Relaxed structures: Al0.0625Ga0.9375As/Ge on GaAs(110)

Each layer is strained to the substrate's lattice, and an alloy is one quasirandom cell.

A superlattice of the two layers (Al2As32Ga30Ge64), relaxed in r2SCAN:
128
Lattice="7.9917 0 0 0 11.302 0 0 0 31.9671" pbc="T T T"
As 1.998 4.195 1.018
As 5.994 4.195 1.018
Ga 0 5.627 0.972
Ga 3.996 5.626 0.971
As 2.003 9.841 1.022
As 5.989 9.841 1.022
Al 0 11.259 1.001
Ga 3.996 11.28 0.971
As 0 1.332 3.019
As 3.996 1.329 3.013
Ga 2 2.742 2.999
Ga 5.992 2.742 2.999
As 0 6.98 3.013
As 3.996 6.976 3.014
Ga 2.001 8.386 3.003
Ga 5.991 8.386 3.003
As 1.999 4.166 4.989
As 5.993 4.166 4.989
Ga 0 5.577 5.008
Ga 3.996 5.576 5.008
As 1.998 9.816 4.991
As 5.994 9.816 4.991
Ga 0 11.229 5.013
Ga 3.996 11.227 5.008
As 0 1.341 7.005
As 3.996 1.34 7
Ga 1.998 2.753 6.984
Ga 5.993 2.753 6.984
As 0 6.991 7
As 3.996 6.99 7
Ga 2 8.402 6.987
Ga 5.992 8.402 6.987
As 1.998 4.165 8.979
As 5.994 4.165 8.979
Ga 0 5.576 8.992
Ga 3.996 5.576 8.993
As 1.996 9.817 8.98
As 5.996 9.817 8.98
Al 0 11.228 8.995
Ga 3.996 11.224 8.993
As 0 1.338 10.99
As 3.996 1.338 10.989
Ga 1.998 2.751 10.973
Ga 5.994 2.751 10.973
As 0 6.989 10.989
As 3.996 6.988 10.991
Ga 1.999 8.4 10.972
Ga 5.992 8.4 10.972
As 1.999 4.155 12.967
As 5.993 4.155 12.967
Ga 0 5.564 12.98
Ga 3.996 5.564 12.981
As 1.998 9.805 12.967
As 5.994 9.805 12.967
Ga 0 11.216 12.983
Ga 3.996 11.214 12.98
As 0 1.37 14.96
As 3.996 1.37 14.958
Ga 1.998 2.802 15.007
Ga 5.994 2.802 15.007
As 0 7.021 14.958
As 3.996 7.022 14.959
Ga 1.998 8.453 15.007
Ga 5.994 8.453 15.007
Ge 0 0.025 17.011
Ge 3.996 0.025 17.01
Ge 1.998 4.266 16.95
Ge 5.994 4.266 16.95
Ge 0 5.676 17.01
Ge 3.996 5.676 17.011
Ge 1.998 9.917 16.95
Ge 5.994 9.917 16.95
Ge 0 1.501 18.969
Ge 3.996 1.501 18.969
Ge 1.998 2.914 18.983
Ge 5.994 2.914 18.983
Ge 0 7.152 18.969
Ge 3.996 7.152 18.969
Ge 1.998 8.565 18.983
Ge 5.994 8.565 18.983
Ge 0 0.077 20.966
Ge 3.996 0.077 20.966
Ge 1.998 4.315 20.984
Ge 5.994 4.315 20.984
Ge 0 5.728 20.966
Ge 3.996 5.728 20.966
Ge 1.998 9.965 20.984
Ge 5.994 9.965 20.984
Ge 0 1.489 22.966
Ge 3.996 1.488 22.967
Ge 1.998 2.902 22.98
Ge 5.994 2.902 22.98
Ge 0 7.139 22.967
Ge 3.996 7.139 22.967
Ge 1.998 8.552 22.981
Ge 5.994 8.552 22.981
Ge 0 0.077 24.965
Ge 3.996 0.076 24.966
Ge 1.998 4.314 24.979
Ge 5.994 4.314 24.979
Ge 0 5.727 24.966
Ge 3.996 5.728 24.966
Ge 1.998 9.965 24.979
Ge 5.994 9.965 24.979
Ge 0 1.489 26.961
Ge 3.996 1.489 26.963
Ge 1.998 2.903 26.98
Ge 5.994 2.903 26.98
Ge 0 7.141 26.963
Ge 3.996 7.143 26.961
Ge 1.997 8.555 26.98
Ge 5.994 8.555 26.98
Ge 0 0.096 28.965
Ge 3.996 0.088 28.964
Ge 1.999 4.328 28.976
Ge 5.993 4.328 28.976
Ge 0 5.739 28.963
Ge 3.996 5.74 28.96
Ge 1.996 9.98 28.976
Ge 5.996 9.98 28.976
Ge 1.994 2.85 30.931
Ge 5.998 2.85 30.931
Ge 1.999 8.5 30.932
Ge 5.993 8.5 30.932
Ge 0 1.437 31.005
Ge 3.996 1.444 30.994
Ge 0 7.091 30.995
Ge 3.996 7.09 30.993
